Relaxed point defects in LiAgAl2S4 (I-4)

Each is one defect in a periodic cell, named by the atoms that it adds and removes. Nearby atoms may have rearranged, and its site needn't be the most stable one. Unless it was free, the lattice is the bulk crystal's, which may come from another functional.

P in place of one S atom (Ag6Al12Li6PS23, charge +3), relaxed in r2SCAN:
48
Lattice="2.8265 -8.4795 -5.1393 2.8265 8.4795 -5.1393 8.4795 -2.8265 5.1393" pbc="T T T"
Ag 5.713 -2.741 -7.699
Al 8.505 -0.027 -7.632
S 4.234 -4.448 -6.471
S 7.209 -1.296 -6.281
S 4.308 1.196 -6.307
Al 5.573 -0.274 -5.173
Al 11.322 0.021 -5.096
Li 8.466 -2.816 -4.872
Al 5.052 -5.383 -4.67
S 4.339 -1.697 -3.977
S 4.45 4.304 -3.961
S 4.354 -7.291 -3.897
S 12.55 -4.191 -3.862
S 6.793 -4.354 -3.809
S 10.149 -1.394 -3.77
P 6.464 1.153 -3.346
Ag 2.75 -0.065 -2.823
Ag 2.908 -5.653 -2.625
Al 5.616 -2.884 -2.563
Al 5.804 3.276 -2.569
Ag 8.516 -5.748 -2.47
Al 11.383 -2.814 -2.519
Ag 8.468 0.022 -2.509
S 4.857 1.255 -2.021
S 9.931 -4.009 -1.284
S 7.023 -1.61 -1.326
S 1.374 -1.525 -1.288
S 9.859 1.718 -1.348
S 9.924 -9.643 -1.234
S 4.259 -4.024 -1.183
S 6.975 -7.267 -1.141
S 7.065 4.274 -1.097
Li 11.178 -5.738 -0.169
Li 5.834 -5.46 -0.095
Li 11.331 0.049 -0.075
Li 11.197 5.62 -0.091
Al 8.53 -2.794 -0.03
Al 2.821 -2.699 -0.042
Al 8.479 2.898 0.03
Li 5.738 -0.062 0.053
S 7.301 -4.185 1.233
S 4.046 -1.286 1.214
S 9.7 -1.282 1.169
S 7.265 1.398 1.199
S 9.717 -7.016 1.27
Al 8.514 -5.581 2.519
Ag 5.664 -2.718 2.517
Al 8.441 0.001 2.543

P in place of one S atom (Ag12Al24Li12PS47, charge -1), relaxed in r2SCAN:
96
Lattice="-5.653 5.653 -10.2785 -8.4795 -8.4795 -5.1393 -8.4795 8.4795 5.1393" pbc="T T T"
S -12.502 -1.441 -14.177
Ag -14.135 -0.023 -12.805
S -12.688 -4.054 -11.568
S -18.315 1.619 -11.523
S -12.678 1.658 -11.547
Li -11.253 0.035 -10.357
Li -11.311 -5.609 -10.275
Li -16.911 0.005 -10.27
Al -19.772 2.826 -10.287
Al -14.139 2.82 -10.269
Al -8.472 2.829 -10.276
Li -22.599 5.658 -10.27
Al -14.066 -2.774 -10.237
P -12.806 -1.296 -9.102
S -18.583 4.293 -9.057
S -7.278 4.292 -9.052
S -15.315 7.028 -9.05
S -9.683 -4.26 -9.008
S -15.342 1.414 -9.006
S -9.674 1.383 -9.037
S -12.92 4.285 -9.04
S -9.694 7.011 -9.048
Ag -11.392 -2.731 -7.788
Al -14.07 -0.024 -7.746
Al -8.497 -0.001 -7.695
Ag -11.333 2.786 -7.692
Ag -5.656 2.822 -7.742
Ag -16.966 2.851 -7.708
Al -19.795 5.645 -7.704
Al -14.12 5.652 -7.712
Al -8.481 5.657 -7.706
Ag -16.938 8.494 -7.735
Ag -11.294 8.489 -7.725
S -9.834 -6.851 -6.367
S -15.512 -1.16 -6.369
S -7.099 1.213 -6.396
S -9.863 4.443 -6.391
S -15.489 4.459 -6.371
S -18.371 6.842 -6.429
S -7.126 6.83 -6.386
S -12.75 6.861 -6.383
S -15.492 10.109 -6.389
S -9.824 -1.202 -6.34
S -12.788 1.233 -6.318
Li -14.118 -2.801 -5.195
Al -11.308 0.016 -5.153
Li -8.475 -2.829 -5.116
Al -16.958 0.014 -5.141
Al -5.641 0.026 -5.148
Li -14.137 2.845 -5.107
Li -8.477 2.83 -5.147
Al -16.964 5.654 -5.133
Al -11.29 5.661 -5.136
Li -14.135 8.476 -5.144
S -10.099 -4.208 -3.885
S -12.502 -1.454 -3.903
S -6.842 -1.433 -3.913
S -15.757 1.462 -3.88
S -10.097 1.466 -3.892
S -4.438 1.468 -3.898
S -12.503 4.222 -3.881
S -6.851 4.179 -3.928
S -15.765 7.123 -3.896
S -10.079 7.113 -3.895
S -12.499 9.841 -3.922
Al -11.299 -2.82 -2.576
Al -5.653 -2.803 -2.578
Ag -14.115 0.007 -2.582
Ag -8.464 0.015 -2.574
Ag -2.819 0.024 -2.565
Al -16.962 2.842 -2.568
Al -11.289 2.843 -2.571
Al -5.645 2.859 -2.581
Ag -14.142 5.675 -2.565
Ag -8.406 5.664 -2.578
Al -11.289 8.49 -2.579
S -9.925 -1.614 -1.254
S -4.268 -1.618 -1.248
S -12.666 1.639 -1.244
S -7.004 1.633 -1.247
S -15.583 4.035 -1.231
S -9.912 4.044 -1.245
S -4.259 4.017 -1.236
S -12.667 7.293 -1.249
S -9.949 9.703 -1.23
Li -11.297 0.004 -0.008
Li -5.653 -0.003 -0.012
Al -14.124 2.834 0.007
Al -8.458 2.833 -0.01
Al -2.83 2.822 0.007
Li -11.294 5.664 -0.011
S -12.921 4.303 1.235
S -7.261 4.302 1.225
S -9.687 7.035 1.247
Al -8.47 5.663 2.558
S -7.1 6.859 3.892

P in place of one S atom (Ag12Al24Li12PS47, charge +1), relaxed in r2SCAN:
96
Lattice="-5.653 5.653 -10.2785 -8.4795 -8.4795 -5.1393 -8.4795 8.4795 5.1393" pbc="T T T"
S -12.465 -1.453 -14.202
Ag -14.026 0.019 -12.854
S -12.654 -4.112 -11.736
S -18.302 1.606 -11.537
S -12.63 1.613 -11.47
Al -14.029 -2.727 -10.722
Li -11.036 0.139 -10.445
Li -11.278 -5.582 -10.288
Al -19.752 2.816 -10.306
Al -8.472 2.835 -10.289
Al -14.108 2.81 -10.233
S -18.498 4.262 -9.101
S -7.272 4.292 -9.068
S -9.726 7.009 -9.066
S -9.658 -4.267 -9.004
S -15.317 1.32 -9.03
S -9.654 1.408 -8.988
S -12.902 4.295 -9.036
S -15.308 7.03 -9.048
P -13.29 -1.955 -8.704
Ag -5.711 2.711 -7.858
Al -19.708 5.631 -7.809
Al -8.531 5.627 -7.782
Ag -11.253 -2.764 -7.707
Al -8.448 -0.004 -7.702
Ag -16.924 2.805 -7.703
Ag -11.318 2.854 -7.675
Al -14.115 5.658 -7.706
Ag -16.95 8.454 -7.702
Ag -11.309 8.491 -7.713
Al -14.259 -0.074 -7.604
S -7.167 6.907 -6.524
S -9.804 -1.203 -6.356
S -12.755 1.138 -6.427
S -7.1 1.229 -6.356
S -15.481 4.446 -6.382
S -18.405 6.807 -6.384
S -12.742 6.862 -6.382
S -15.51 10.091 -6.372
S -9.806 -6.849 -6.336
S -9.828 4.463 -6.349
S -15.584 -1.183 -6.186
Li -8.698 2.662 -5.288
Li -14.117 2.794 -5.16
Li -14.116 8.474 -5.155
Li -8.44 -2.802 -5.095
Al -11.312 -0.029 -5.139
Al -5.634 0.046 -5.093
Al -16.925 5.638 -5.123
Al -11.308 5.666 -5.119
Li -8.485 8.483 -5.138
Al -11.221 -5.677 -5.038
Li -14.116 -2.806 -5.034
S -6.828 -1.421 -3.86
S -10.131 1.429 -3.873
S -4.452 1.584 -3.903
S -12.517 4.2 -3.904
S -15.731 7.119 -3.902
S -10.098 7.125 -3.888
S -12.47 9.824 -3.938
S -10.026 -4.189 -3.843
S -12.481 -1.452 -3.849
S -15.753 1.491 -3.847
S -6.339 4.867 -3.555
Al -11.321 2.837 -2.569
Ag -14.093 5.686 -2.551
Al -11.261 -2.828 -2.543
Al -5.631 -2.813 -2.55
Ag -14.129 0.014 -2.55
Ag -8.471 0.01 -2.545
Ag -2.885 0.105 -2.52
Al -16.933 2.863 -2.516
Al -11.291 8.5 -2.546
Al -5.483 2.951 -2.448
Ag -8.562 5.739 -2.438
S -7.03 1.759 -1.334
S -9.885 -1.635 -1.214
S -4.284 -1.601 -1.219
S -12.669 1.639 -1.229
S -9.951 4.048 -1.241
S -15.564 4.08 -1.21
S -12.67 7.317 -1.2
S -9.945 9.726 -1.214
S -4.159 4.068 -1.063
Li -5.707 0.054 -0.074
Li -16.921 -0.002 -0.006
Li -11.257 0.018 -0.032
Al -14.107 2.862 0.001
Al -8.478 2.872 0.009
Li -11.305 5.682 0.032
Al -8.556 8.539 0.116
S -12.907 4.292 1.272
S -7.292 4.31 1.268
S -9.751 7.069 1.332
Al -8.503 5.676 2.595
S -7.095 6.852 3.908

P in place of one S atom (Ag12Al24Li12PS47, atomic moments summing to 0.5 μB), relaxed in r2SCAN:
96
Lattice="-5.653 5.653 -10.2785 -8.4795 -8.4795 -5.1393 -8.4795 8.4795 5.1393" pbc="T T T"
S -12.517 -1.45 -14.168
Ag -14.138 0.007 -12.827
S -12.696 -4.06 -11.547
S -18.324 1.624 -11.517
S -12.665 1.603 -11.489
Li -16.951 0.001 -10.27
Li -11.191 0 -10.277
Al -14.133 2.82 -10.264
Al -8.471 2.84 -10.275
Li -11.307 5.654 -10.274
S -9.694 7.051 -9.057
S -9.67 -4.289 -9.039
P -12.893 -1.396 -8.984
S -15.342 1.379 -9.021
S -9.668 1.399 -9.013
S -18.588 4.285 -9.043
S -12.924 4.282 -9.038
S -7.276 4.304 -9.045
S -15.333 7.021 -9.037
Ag -11.287 -2.783 -7.761
Al -14.146 0.023 -7.654
Al -8.475 0.008 -7.705
Ag -16.966 2.836 -7.709
Ag -11.328 2.816 -7.683
Ag -5.672 2.81 -7.736
Al -19.802 5.64 -7.707
Al -14.125 5.651 -7.71
Al -8.49 5.673 -7.723
Ag -16.948 8.491 -7.718
Ag -11.31 8.493 -7.706
S -9.855 -6.843 -6.375
S -9.86 -1.178 -6.367
S -7.107 1.199 -6.372
S -15.496 4.449 -6.378
S -9.86 4.465 -6.392
S -18.395 6.84 -6.408
S -12.763 6.861 -6.379
S -7.123 6.855 -6.388
S -15.503 10.106 -6.375
S -15.532 -1.189 -6.341
S -12.793 1.253 -6.31
Al -11.31 -5.629 -5.152
Li -8.509 2.817 -5.16
Li -8.476 -8.468 -5.141
Li -14.143 -2.811 -5.141
Li -8.481 -2.812 -5.131
Al -11.326 0.029 -5.121
Al -5.652 -0.002 -5.13
Li -2.839 2.834 -5.141
Li -14.153 2.858 -5.089
Al -5.675 5.626 -5.142
Al -16.952 5.654 -5.145
Al -11.304 5.664 -5.134
Li -14.137 8.478 -5.14
Al -11.307 11.303 -5.138
S -10.103 -4.19 -3.901
S -12.511 -1.455 -3.895
S -6.857 -1.455 -3.882
S -15.763 1.455 -3.876
S -10.103 1.462 -3.877
S -4.452 1.457 -3.893
S -12.507 4.216 -3.882
S -6.9 4.166 -3.911
S -15.76 7.111 -3.894
S -10.098 7.115 -3.89
S -12.51 9.84 -3.907
Al -11.304 -2.821 -2.565
Al -5.658 -2.833 -2.553
Ag -14.126 0 -2.562
Ag -8.472 0.012 -2.555
Ag -2.835 0.012 -2.553
Al -16.952 2.83 -2.555
Al -11.305 2.842 -2.557
Al -5.671 2.832 -2.589
Ag -14.136 5.663 -2.555
Ag -8.468 5.662 -2.559
Al -11.306 8.484 -2.565
S -4.276 4.075 -1.29
S -9.927 -1.625 -1.239
S -4.287 -1.622 -1.233
S -12.679 1.63 -1.238
S -7.009 1.636 -1.226
S -15.589 4.037 -1.226
S -9.933 4.039 -1.227
S -12.674 7.279 -1.231
S -9.946 9.695 -1.231
Li -11.307 0 -0.001
Al -14.134 2.826 0.013
Al -8.48 2.831 0.008
Li -11.311 5.654 0.01
Al -8.504 8.488 0.025
S -12.934 4.286 1.25
S -7.279 4.293 1.243
S -9.706 7.029 1.262
Al -8.484 5.661 2.574
S -7.109 6.857 3.901

P in place of one S atom (Ag12Al24Li12PS47, charge +2, atomic moments summing to 0.7 μB), relaxed in r2SCAN:
96
Lattice="-5.653 5.653 -10.2785 -8.4795 -8.4795 -5.1393 -8.4795 8.4795 5.1393" pbc="T T T"
S -12.47 -1.467 -14.212
Ag -14.039 0.021 -12.896
S -12.629 -4.151 -11.74
S -18.297 1.592 -11.536
S -12.645 1.608 -11.499
Al -14.015 -2.792 -10.741
Li -10.992 0.198 -10.521
Al -19.753 2.809 -10.313
Al -8.471 2.846 -10.301
Al -14.093 2.796 -10.235
S -18.491 4.248 -9.106
S -7.265 4.299 -9.078
S -9.714 7.027 -9.064
S -9.665 -4.272 -9.015
S -15.274 1.258 -9.027
S -9.658 1.421 -9.001
S -12.904 4.284 -9.036
S -15.318 7.019 -9.046
P -13.336 -2 -8.659
Ag -5.724 2.698 -7.873
Al -19.705 5.621 -7.825
Al -8.511 5.636 -7.784
Ag -11.287 -2.863 -7.654
Al -8.451 -0.002 -7.738
Ag -16.896 2.777 -7.743
Ag -11.302 2.869 -7.686
Al -14.118 5.649 -7.711
Ag -16.955 8.441 -7.697
Ag -11.311 8.486 -7.706
Al -14.247 -0.044 -7.505
S -7.125 6.9 -6.512
S -9.825 -6.845 -6.359
S -9.863 -1.19 -6.419
S -12.736 1.169 -6.394
S -7.118 1.217 -6.37
S -15.488 4.428 -6.397
S -9.817 4.475 -6.359
S -18.421 6.797 -6.381
S -12.748 6.854 -6.388
S -15.518 10.087 -6.375
S -15.582 -1.199 -6.158
Li -8.738 2.634 -5.333
Li -19.734 2.86 -5.163
Li -14.117 8.472 -5.165
Li -8.447 -2.779 -5.131
Al -11.312 -0.023 -5.112
Al -5.645 0.038 -5.112
Li -14.121 2.818 -5.137
Al -16.923 5.635 -5.139
Al -11.309 5.664 -5.128
Li -8.483 8.467 -5.144
Al -11.215 -5.673 -5.049
Li -14.142 -2.803 -4.977
S -10.031 -4.17 -3.876
S -6.841 -1.415 -3.866
S -10.118 1.421 -3.854
S -15.755 1.493 -3.855
S -4.465 1.589 -3.923
S -12.509 4.2 -3.903
S -15.73 7.105 -3.911
S -10.1 7.126 -3.901
S -12.474 9.821 -3.946
S -12.482 -1.455 -3.844
S -6.372 4.881 -3.559
Al -5.639 -2.81 -2.562
Al -11.326 2.835 -2.562
Ag -14.09 5.68 -2.55
Al -11.297 8.496 -2.558
Al -11.265 -2.836 -2.54
Ag -14.137 0.016 -2.55
Ag -8.485 -0.011 -2.522
Ag -2.902 0.097 -2.527
Al -16.929 2.86 -2.52
Al -5.519 2.912 -2.465
Ag -8.606 5.77 -2.404
S -7.041 1.746 -1.326
S -9.891 -1.657 -1.197
S -4.297 -1.597 -1.225
S -12.675 1.633 -1.232
S -9.955 4.043 -1.234
S -15.569 4.082 -1.214
S -12.669 7.315 -1.204
S -9.925 9.713 -1.24
S -4.211 4.071 -1.078
Li -5.702 0.043 -0.06
Li -16.924 -0.001 -0.028
Li -11.264 0.016 -0.036
Al -14.112 2.859 0
Al -8.493 2.867 0.022
Li -11.315 5.677 0.038
Al -8.566 8.537 0.127
S -12.913 4.286 1.277
S -7.301 4.295 1.281
S -9.76 7.065 1.334
Al -8.509 5.673 2.6
S -7.092 6.848 3.9
